Relaxed surfaces of Zr2N (P42/mnm)

Miller indices refer to the conventional cell with roughly a = 5.4 Å, c = 3.3 Å. A slab's termination, or an adsorbate's site, needn't be the most stable one. Unless it was free, the lattice is the bulk crystal's, which may come from another functional.

A (110) slab with Zr2 beyond the crystal's formula (6 N and 14 Zr atoms), relaxed in r2SCAN:
20
Lattice="3.3033 0 0 0 7.657 0 0 0 27.1999" pbc="T T F"
Zr 0 0 7.728
Zr 0 3.828 8.263
N 1.652 3.828 9.666
N 0 0 9.835
Zr 1.652 1.576 9.795
Zr 1.652 6.081 9.795
Zr 0 3.828 11.323
Zr 0 0 12.051
N 1.652 0 13.6
Zr 1.652 2.274 13.6
N 0 3.828 13.6
Zr 1.652 5.383 13.6
Zr 0 0 15.149
Zr 0 3.828 15.877
N 0 0 17.365
Zr 1.652 1.576 17.405
Zr 1.652 6.081 17.405
N 1.652 3.828 17.534
Zr 0 3.828 18.937
Zr 0 0 19.472

A (110) slab with Zr2 beyond the crystal's formula (12 N and 26 Zr atoms), relaxed in r2SCAN:
38
Lattice="3.3033 0 0 0 15.3139 0 0 0 27.1999" pbc="T T F"
Zr 0 0 7.917
Zr 0 3.581 8.321
Zr 0 11.733 8.321
N 0 7.657 9.506
Zr 1.652 6.113 9.555
Zr 1.652 9.201 9.555
N 1.652 3.809 9.723
N 1.652 11.505 9.723
N 0 0 10.035
Zr 1.652 1.56 10.015
Zr 1.652 13.754 10.015
Zr 0 3.916 11.317
Zr 0 11.398 11.317
Zr 0 7.657 11.883
Zr 0 0 12.228
N 1.652 7.657 13.384
Zr 1.652 2.271 13.613
N 0 3.828 13.6
Zr 1.652 5.386 13.586
Zr 1.652 9.928 13.586
N 0 11.485 13.6
Zr 1.652 13.042 13.613
N 1.652 0 13.816
Zr 0 7.657 14.972
Zr 0 0 15.317
Zr 0 3.741 15.883
Zr 0 11.573 15.883
Zr 1.652 6.097 17.185
N 0 7.657 17.165
Zr 1.652 9.217 17.185
N 1.652 3.848 17.477
N 1.652 11.466 17.477
Zr 1.652 1.544 17.645
Zr 1.652 13.77 17.645
N 0 0 17.694
Zr 0 4.076 18.879
Zr 0 11.238 18.879
Zr 0 7.657 19.283

A (110) slab with Zr4 beyond the crystal's formula (10 N and 24 Zr atoms), relaxed in r2SCAN:
34
Lattice="3.3033 0 0 0 15.3139 0 0 0 26.4855" pbc="T T F"
N 0 3.859 7.598
Zr 1.652 2.353 7.775
Zr 1.652 5.38 7.799
Zr 0 15.126 9.04
Zr 0 7.85 9.176
Zr 0 11.448 9.806
Zr 0 3.864 9.903
N 0 0.028 11.239
Zr 1.652 1.555 11.203
N 1.652 11.489 11.211
Zr 1.652 6.096 11.332
Zr 1.652 13.765 11.26
N 0 7.629 11.388
Zr 1.652 9.214 11.395
N 1.652 3.821 11.452
Zr 0 11.533 12.845
Zr 0 3.788 12.972
Zr 0 0.04 13.513
Zr 0 7.609 13.641
N 1.652 0.008 15.033
Zr 1.652 9.928 15.09
N 0 11.513 15.098
N 0 3.8 15.246
Zr 1.652 5.378 15.225
Zr 1.652 13.046 15.154
Zr 1.652 2.273 15.283
N 1.652 7.654 15.274
Zr 0 15.278 16.583
Zr 0 7.694 16.679
Zr 0 11.292 17.31
Zr 0 4.017 17.446
Zr 1.652 1.476 18.71
Zr 1.652 13.762 18.687
N 0 15.283 18.887

A (110) slab with Zr6 beyond the crystal's formula (12 N and 30 Zr atoms), relaxed in r2SCAN:
42
Lattice="3.3033 0 0 0 15.3139 0 0 0 30.3139" pbc="T T F"
Zr 1.652 1.783 8.006
Zr 0 14.754 9.07
Zr 0 7.393 9.358
Zr 0 3.89 9.771
Zr 0 11.367 9.848
Zr 1.652 1.434 11.074
N 0 15.188 11.234
N 1.652 3.745 11.303
Zr 1.652 9.091 11.336
N 1.652 11.341 11.261
Zr 1.652 13.607 11.436
Zr 1.652 5.975 11.54
N 0 7.538 11.476
Zr 0 3.597 12.868
Zr 0 11.303 12.899
Zr 0 0.099 13.514
Zr 0 7.711 13.688
Zr 1.652 13.048 15.012
N 1.652 0.016 15.059
Zr 1.652 5.373 15.057
N 0 3.828 15.157
N 0 11.485 15.157
Zr 1.652 2.283 15.257
N 1.652 7.641 15.254
Zr 1.652 9.923 15.301
Zr 0 15.259 16.626
Zr 0 7.558 16.8
Zr 0 4.06 17.446
Zr 0 11.668 17.415
N 0 0.119 18.838
Zr 1.652 1.682 18.774
Zr 1.652 9.364 18.878
N 1.652 3.912 19.011
Zr 1.652 13.88 18.978
N 0 7.783 19.08
N 1.652 11.63 19.053
Zr 1.652 6.223 19.24
Zr 0 3.767 20.543
Zr 0 11.604 20.466
Zr 0 0.264 20.956
Zr 0 8.217 21.244
Zr 1.652 5.874 22.308

A (110) slab with Zr8 beyond the crystal's formula (8 N and 24 Zr atoms), relaxed in r2SCAN:
32
Lattice="3.3033 0 0 0 15.3139 0 0 0 26.4855" pbc="T T F"
Zr 1.652 2.085 7.915
Zr 1.652 5.622 7.96
Zr 0 15.061 9.067
Zr 0 7.938 9.16
Zr 0 3.844 9.784
Zr 0 11.466 9.842
Zr 1.652 1.556 11.206
N 0 0.023 11.266
Zr 1.652 6.089 11.284
N 0 7.64 11.35
N 1.652 11.501 11.26
Zr 1.652 13.762 11.334
N 1.652 3.812 11.439
Zr 1.652 9.235 11.437
Zr 0 3.787 12.916
Zr 0 11.546 12.88
Zr 0 0.042 13.569
Zr 0 7.596 13.605
N 1.652 0.017 15.047
Zr 1.652 9.908 15.048
N 0 11.503 15.136
N 0 3.805 15.219
Zr 1.652 5.38 15.151
N 1.652 7.641 15.226
Zr 1.652 13.053 15.202
Zr 1.652 2.273 15.279
Zr 0 7.676 16.643
Zr 0 15.299 16.702
Zr 0 11.204 17.325
Zr 0 4.081 17.418
Zr 1.652 13.52 18.525
Zr 1.652 1.743 18.57

A (110) slab with N beyond the crystal's formula (12 N and 22 Zr atoms), relaxed in r2SCAN:
34
Lattice="3.3033 0 0 0 15.3139 0 0 0 25.771" pbc="T T F"
Zr 0 0 7.655
N 1.652 0 9.046
Zr 1.652 2.379 9.004
N 0 3.993 8.955
N 0 11.321 8.955
Zr 1.652 12.935 9.004
Zr 1.652 5.473 9.16
N 1.652 7.657 9.218
Zr 1.652 9.841 9.16
Zr 0 0 10.599
Zr 0 7.657 10.651
Zr 0 3.836 11.316
Zr 0 11.478 11.316
N 0 0 12.886
Zr 1.652 1.554 12.886
N 1.652 3.817 12.886
Zr 1.652 6.069 12.886
N 0 7.657 12.886
Zr 1.652 9.245 12.886
N 1.652 11.497 12.886
Zr 1.652 13.759 12.886
Zr 0 3.836 14.455
Zr 0 11.478 14.455
Zr 0 7.657 15.12
Zr 0 0 15.172
Zr 1.652 5.473 16.611
N 1.652 7.657 16.553
Zr 1.652 9.841 16.611
N 1.652 0 16.725
Zr 1.652 2.379 16.767
N 0 3.993 16.816
N 0 11.321 16.816
Zr 1.652 12.935 16.767
Zr 0 0 18.116

A (110) slab with S added as an adsorbate (12 N, 1 S and 24 Zr atoms), relaxed in RPBE with the first 22 atoms held:
37
Lattice="6.646 0 0 0 7.7122 0 0 0 25.852" pbc="T T F"
Zr 0 0 6.415
Zr 3.323 0 6.415
N 1.662 0 7.842
N 4.985 0 7.842
Zr 1.662 2.318 7.812
Zr 4.985 2.318 7.812
N 0 3.856 7.771
N 3.323 3.856 7.771
Zr 1.662 5.395 7.812
Zr 4.985 5.395 7.812
Zr 0 0 9.394
Zr 3.323 0 9.394
Zr 0 3.856 10.12
Zr 3.323 3.856 10.12
N 0 0 11.676
N 3.323 0 11.676
Zr 1.662 1.573 11.676
Zr 4.985 1.573 11.676
N 1.662 3.856 11.676
N 4.985 3.856 11.676
Zr 1.662 6.139 11.676
Zr 4.985 6.139 11.676
Zr 0.002 3.863 13.234
Zr 3.321 3.863 13.234
Zr 3.327 7.705 13.958
Zr 6.642 7.705 13.958
Zr 4.985 2.299 15.46
Zr 1.662 5.388 15.523
N 1.662 7.706 15.502
N 4.985 7.682 15.507
Zr 1.662 2.325 15.622
N 3.328 3.859 15.586
N 6.641 3.859 15.586
Zr 4.985 5.368 15.556
Zr 0.014 0.058 16.976
Zr 3.309 0.058 16.976
S 1.662 1.408 18.337

A (110) slab with S added as an adsorbate (12 N, 1 S and 24 Zr atoms), relaxed in RPBE with the first 22 atoms held:
37
Lattice="6.646 0 0 0 7.7122 0 0 0 25.852" pbc="T T F"
Zr 0 0 6.415
Zr 3.323 0 6.415
N 1.662 0 7.842
N 4.985 0 7.842
Zr 1.662 2.318 7.812
Zr 4.985 2.318 7.812
N 0 3.856 7.771
N 3.323 3.856 7.771
Zr 1.662 5.395 7.812
Zr 4.985 5.395 7.812
Zr 0 0 9.394
Zr 3.323 0 9.394
Zr 0 3.856 10.12
Zr 3.323 3.856 10.12
N 0 0 11.676
N 3.323 0 11.676
Zr 1.662 1.573 11.676
Zr 4.985 1.573 11.676
N 1.662 3.856 11.676
N 4.985 3.856 11.676
Zr 1.662 6.139 11.676
Zr 4.985 6.139 11.676
Zr 0.005 3.856 13.233
Zr 3.318 3.856 13.233
Zr 3.325 0 13.961
Zr 6.644 0 13.961
N 1.662 0 15.535
N 4.985 0 15.514
Zr 1.662 2.333 15.494
Zr 4.985 2.317 15.518
Zr 1.662 5.379 15.494
Zr 4.985 5.395 15.518
N 3.331 3.856 15.573
N 6.638 3.856 15.573
Zr 0.05 0 17.003
Zr 3.273 0 17.003
S 1.662 0 18.881

A (210) slab with S added as an adsorbate (16 N, 1 S and 32 Zr atoms), relaxed in RPBE with the first 25 atoms held:
49
Lattice="6.646 0 0 0 12.1941 0 0 0 24.7553" pbc="T T F"
N 1.662 11.053 6.705
Zr 1.662 0.87 7.104
Zr 4.985 0.901 7.18
Zr 0.003 6.624 7.318
Zr 3.32 6.624 7.318
N 3.35 2.327 7.35
N 6.619 2.327 7.35
Zr 0.039 10.203 7.664
Zr 3.284 10.203 7.664
Zr 1.662 3.863 7.919
Zr 4.985 3.876 7.91
N 4.985 6.09 8.648
N 1.662 6.081 8.652
Zr 1.662 8.266 9.412
Zr 4.985 8.266 9.412
Zr 0 1.716 9.638
Zr 3.323 1.716 9.638
N 0 9.755 9.908
N 3.323 9.755 9.908
Zr 0 5.601 10.178
Zr 3.323 5.601 10.178
Zr 1.662 11.245 10.405
Zr 4.985 11.245 10.405
N 1.662 1.219 11.128
N 4.985 1.219 11.128
Zr 4.984 3.373 11.927
Zr 1.661 3.364 11.973
Zr 0.001 9.143 12.109
Zr 3.322 9.143 12.109
N 0.002 4.886 12.37
N 3.321 4.886 12.37
Zr 3.325 0.638 12.584
Zr 6.644 0.638 12.584
Zr 1.662 6.438 12.775
Zr 4.985 6.448 12.766
N 1.662 8.621 13.615
N 4.985 8.614 13.588
Zr 1.662 10.809 14.405
Zr 4.985 10.8 14.388
Zr 3.366 4.544 14.62
Zr 6.603 4.544 14.62
N 0.032 0.178 14.912
N 3.291 0.178 14.912
Zr 3.341 8.046 14.936
Zr 6.628 8.046 14.936
Zr 1.661 1.619 15.001
Zr 4.984 1.611 15.099
N 4.984 3.614 15.5
S 1.662 6.187 15.768

A (110) slab with O added as an adsorbate (12 N, 1 O and 24 Zr atoms), relaxed in RPBE with the first 22 atoms held:
37
Lattice="6.646 0 0 0 7.7122 0 0 0 25.852" pbc="T T F"
Zr 0 0 6.415
Zr 3.323 0 6.415
N 1.662 0 7.842
N 4.985 0 7.842
Zr 1.662 2.318 7.812
Zr 4.985 2.318 7.812
N 0 3.856 7.771
N 3.323 3.856 7.771
Zr 1.662 5.395 7.812
Zr 4.985 5.395 7.812
Zr 0 0 9.394
Zr 3.323 0 9.394
Zr 0 3.856 10.12
Zr 3.323 3.856 10.12
N 0 0 11.676
N 3.323 0 11.676
Zr 1.662 1.573 11.676
Zr 4.985 1.573 11.676
N 1.662 3.856 11.676
N 4.985 3.856 11.676
Zr 1.662 6.139 11.676
Zr 4.985 6.139 11.676
Zr 0.006 3.856 13.233
Zr 3.317 3.856 13.233
Zr 3.328 0 13.961
Zr 6.641 0 13.961
N 1.662 0 15.508
N 4.985 0 15.537
Zr 1.662 2.337 15.464
Zr 4.985 2.305 15.538
Zr 1.662 5.375 15.464
Zr 4.985 5.408 15.538
N 3.337 3.856 15.569
N 6.632 3.856 15.569
Zr 0.122 0 17.043
Zr 3.201 0 17.043
O 1.662 0 18.336

A (110) slab with O added as an adsorbate (12 N, 1 O and 24 Zr atoms), relaxed in RPBE with the first 22 atoms held:
37
Lattice="6.646 0 0 0 7.7122 0 0 0 25.852" pbc="T T F"
Zr 0 0 6.415
Zr 3.323 0 6.415
N 1.662 0 7.842
N 4.985 0 7.842
Zr 1.662 2.318 7.812
Zr 4.985 2.318 7.812
N 0 3.856 7.771
N 3.323 3.856 7.771
Zr 1.662 5.395 7.812
Zr 4.985 5.395 7.812
Zr 0 0 9.394
Zr 3.323 0 9.394
Zr 0 3.856 10.12
Zr 3.323 3.856 10.12
N 0 0 11.676
N 3.323 0 11.676
Zr 1.662 1.573 11.676
Zr 4.985 1.573 11.676
N 1.662 3.856 11.676
N 4.985 3.856 11.676
Zr 1.662 6.139 11.676
Zr 4.985 6.139 11.676
Zr 0.001 3.845 13.24
Zr 3.322 3.845 13.241
Zr 3.335 0.018 13.952
Zr 6.634 0.019 13.952
N 1.661 0.031 15.422
N 4.984 0.041 15.539
Zr 1.661 2.329 15.539
Zr 4.984 5.43 15.452
Zr 4.984 2.35 15.578
N 0.002 3.86 15.606
N 3.321 3.86 15.606
Zr 1.661 5.399 15.642
Zr 0.062 7.613 16.979
Zr 3.26 7.613 16.98
O 1.661 6.531 17.755

A (210) slab with O added as an adsorbate (16 N, 1 O and 32 Zr atoms), relaxed in RPBE with the first 25 atoms held:
49
Lattice="6.646 0 0 0 12.1941 0 0 0 24.7553" pbc="T T F"
N 1.662 11.053 6.705
Zr 1.662 0.87 7.104
Zr 4.985 0.901 7.18
Zr 0.003 6.624 7.318
Zr 3.32 6.624 7.318
N 3.35 2.327 7.35
N 6.619 2.327 7.35
Zr 0.039 10.203 7.664
Zr 3.284 10.203 7.664
Zr 1.662 3.863 7.919
Zr 4.985 3.876 7.91
N 4.985 6.09 8.648
N 1.662 6.081 8.652
Zr 1.662 8.266 9.412
Zr 4.985 8.266 9.412
Zr 0 1.716 9.638
Zr 3.323 1.716 9.638
N 0 9.755 9.908
N 3.323 9.755 9.908
Zr 0 5.601 10.178
Zr 3.323 5.601 10.178
Zr 1.662 11.245 10.405
Zr 4.985 11.245 10.405
N 1.662 1.219 11.128
N 4.985 1.219 11.128
Zr 1.661 3.365 12
Zr 4.984 3.377 11.969
Zr 3.328 9.177 12.121
Zr 6.641 9.177 12.121
N 3.327 4.908 12.382
N 6.642 4.908 12.382
Zr 3.326 0.62 12.58
Zr 6.643 0.62 12.58
Zr 1.661 6.479 12.702
Zr 4.984 6.502 12.718
N 1.662 8.648 13.593
N 4.984 8.627 13.652
Zr 4.984 10.815 14.44
Zr 1.662 10.812 14.451
Zr 0.018 4.69 14.621
Zr 3.305 4.691 14.621
N 0.026 0.214 14.925
N 3.297 0.214 14.925
Zr 0.027 7.967 14.911
Zr 3.295 7.967 14.911
Zr 1.661 1.657 14.981
Zr 4.984 1.684 15.05
O 1.662 6.259 15.115
N 4.985 3.721 15.354

A (210) slab with O added as an adsorbate (16 N, 1 O and 32 Zr atoms), relaxed in RPBE with the first 25 atoms held:
49
Lattice="6.646 0 0 0 12.1941 0 0 0 24.7553" pbc="T T F"
N 1.662 11.053 6.705
Zr 1.662 0.87 7.104
Zr 4.985 0.901 7.18
Zr 0.003 6.624 7.318
Zr 3.32 6.624 7.318
N 3.35 2.327 7.35
N 6.619 2.327 7.35
Zr 0.039 10.203 7.664
Zr 3.284 10.203 7.664
Zr 1.662 3.863 7.919
Zr 4.985 3.876 7.91
N 4.985 6.09 8.648
N 1.662 6.081 8.652
Zr 1.662 8.266 9.412
Zr 4.985 8.266 9.412
Zr 0 1.716 9.638
Zr 3.323 1.716 9.638
N 0 9.755 9.908
N 3.323 9.755 9.908
Zr 0 5.601 10.178
Zr 3.323 5.601 10.178
Zr 1.662 11.245 10.405
Zr 4.985 11.245 10.405
N 1.662 1.219 11.128
N 4.985 1.219 11.128
Zr 4.985 3.376 11.935
Zr 1.662 3.374 11.981
Zr 3.326 9.159 12.122
Zr 6.643 9.159 12.122
N 0.006 4.882 12.361
N 3.317 4.882 12.361
Zr 0.001 0.623 12.586
Zr 3.322 0.623 12.586
Zr 1.662 6.426 12.764
Zr 4.985 6.45 12.781
N 1.662 8.58 13.492
N 4.985 8.57 13.619
Zr 4.985 10.79 14.336
Zr 1.662 10.718 14.549
Zr 3.351 4.565 14.609
Zr 6.618 4.565 14.609
N 0.034 0.164 14.927
N 3.289 0.164 14.927
Zr 1.662 1.596 14.998
Zr 0.061 8.088 15.009
Zr 3.262 8.088 15.009
Zr 4.985 1.61 15.096
N 4.985 3.632 15.466
O 1.662 9.044 16.027

A (210) slab (16 N and 32 Zr atoms), relaxed in RPBE with the first 25 atoms held:
48
Lattice="6.646 0 0 0 12.1941 0 0 0 24.7553" pbc="T T F"
N 1.662 11.053 6.705
Zr 1.662 0.87 7.104
Zr 4.985 0.901 7.18
Zr 0.003 6.624 7.318
Zr 3.32 6.624 7.318
N 3.35 2.327 7.35
N 6.619 2.327 7.35
Zr 0.039 10.203 7.664
Zr 3.284 10.203 7.664
Zr 1.662 3.863 7.919
Zr 4.985 3.876 7.91
N 4.985 6.09 8.648
N 1.662 6.081 8.652
Zr 1.662 8.266 9.412
Zr 4.985 8.266 9.412
Zr 0 1.716 9.638
Zr 3.323 1.716 9.638
N 0 9.755 9.908
N 3.323 9.755 9.908
Zr 0 5.601 10.178
Zr 3.323 5.601 10.178
Zr 1.662 11.245 10.405
Zr 4.985 11.245 10.405
N 1.662 1.219 11.128
N 4.985 1.219 11.128
Zr 4.985 3.378 11.942
Zr 1.661 3.371 11.993
Zr 0 9.159 12.126
Zr 3.323 9.159 12.126
N 0.005 4.894 12.36
N 3.318 4.894 12.36
Zr 3.324 0.633 12.583
Zr 6.645 0.633 12.583
Zr 1.662 6.461 12.731
Zr 4.984 6.469 12.742
N 1.662 8.605 13.614
N 4.985 8.613 13.62
Zr 1.662 10.798 14.426
Zr 4.984 10.805 14.409
Zr 3.344 4.601 14.604
Zr 6.625 4.601 14.604
N 0.028 0.194 14.919
N 3.295 0.194 14.919
Zr 0.003 8.022 14.937
Zr 3.32 8.022 14.937
Zr 1.661 1.627 15.007
Zr 4.985 1.648 15.08
N 4.985 3.671 15.443

A (001) slab (10 N and 20 Zr atoms), relaxed in r2SCAN:
30
Lattice="5.4143 0 0 0 5.4143 0 0 0 29.8648" pbc="T T F"
N 0 0 7.64
Zr 1.463 1.463 7.609
Zr 3.952 3.952 7.609
N 2.707 2.707 9.03
Zr 4.293 1.121 9.183
Zr 1.121 4.293 9.183
N 0 0 10.832
Zr 1.598 1.598 10.79
Zr 3.816 3.816 10.79
Zr 4.311 1.103 12.456
N 2.707 2.707 12.46
Zr 1.103 4.311 12.456
N 0 0 14.111
Zr 1.607 1.607 14.1
Zr 3.808 3.808 14.1
Zr 4.314 1.101 15.764
N 2.707 2.707 15.754
Zr 1.101 4.314 15.764
N 0 0 17.404
Zr 1.604 1.604 17.409
Zr 3.81 3.81 17.409
N 2.707 2.707 19.033
Zr 4.305 1.109 19.075
Zr 1.109 4.305 19.075
Zr 1.586 1.586 20.682
Zr 3.828 3.828 20.682
N 0 0 20.835
N 2.707 2.707 22.225
Zr 4.17 1.245 22.256
Zr 1.245 4.17 22.256
